Relaxed crystal structures

Sr3Os2Tc2O12 (Cm), relaxed in r2SCAN:
{"group": "Cm", "cell": {"a": 7.827, "b": 7.813, "c": 7.806, "beta": 90.18}, "sites": [["Sr", "2a", 0.5, 0, 0], ["Sr", "2a", -0.0004, 0, 0.5268], ["Sr", "2a", 0.4966, 0, 0.519], ["Os", "4b", 0.2505, 0.2502, 0.256], ["Tc", "4b", 0.2495, 0.25, 0.7679], ["O", "2a", 0.2798, 0, 0.2456], ["O", "2a", 0.7267, 0, 0.2869], ["O", "4b", 0.5008, 0.265, 0.2698], ["O", "4b", 0.2497, 0.2305, 0.5083], ["O", "4b", 0.25, 0.2679, 0.014], ["O", "2a", 0.2444, 0, 0.7732], ["O", "2a", 0.7535, 0, 0.7374], ["O", "4b", 0.4995, 0.2326, 0.7556]]}

GaOsO4 (P-421m), relaxed in r2SCAN:
{"group": "P-42_1m", "cell": {"a": 4.546, "c": 6.055}, "sites": [["Os", "2c", 0, 0.5, 0.1276], ["Ga", "2c", 0, 0.5, 0.6198], ["O", "4e", 0.3044, 0.8044, 0.1202], ["O", "4e", 0.3046, 0.8046, 0.6298]]}

Sr3Os2Tc2O12 (R32), relaxed in r2SCAN:
{"group": "R32", "cell": {"a": 5.536, "c": 26.89}, "sites": [["Sr", "3a", 0, 0, 0], ["Sr", "6c", 0, 0, 0.2486], ["Os", "6c", 0, 0, 0.1266], ["Tc", "6c", 0, 0, 0.3767], ["O", "9d", 0.4654, 0, 0], ["O", "9e", 0.4658, 0, 0.5], ["O", "18f", 0.0143, 0.5443, 0.749]]}

Ba3Os2Tc2O12 (R-3m), relaxed in r2SCAN:
{"group": "R-3m", "cell": {"a": 5.61, "c": 27.473}, "sites": [["Ba", "3a", 0, 0, 0], ["Ba", "6c", 0, 0, 0.2484], ["Os", "6c", 0, 0, 0.1268], ["Tc", "6c", 0, 0, 0.377], ["O", "9e", 0.5, 0, 0], ["O", "9d", 0.5, 0, 0.5], ["O", "18h", 0.4946, 0.5054, 0.7504]]}
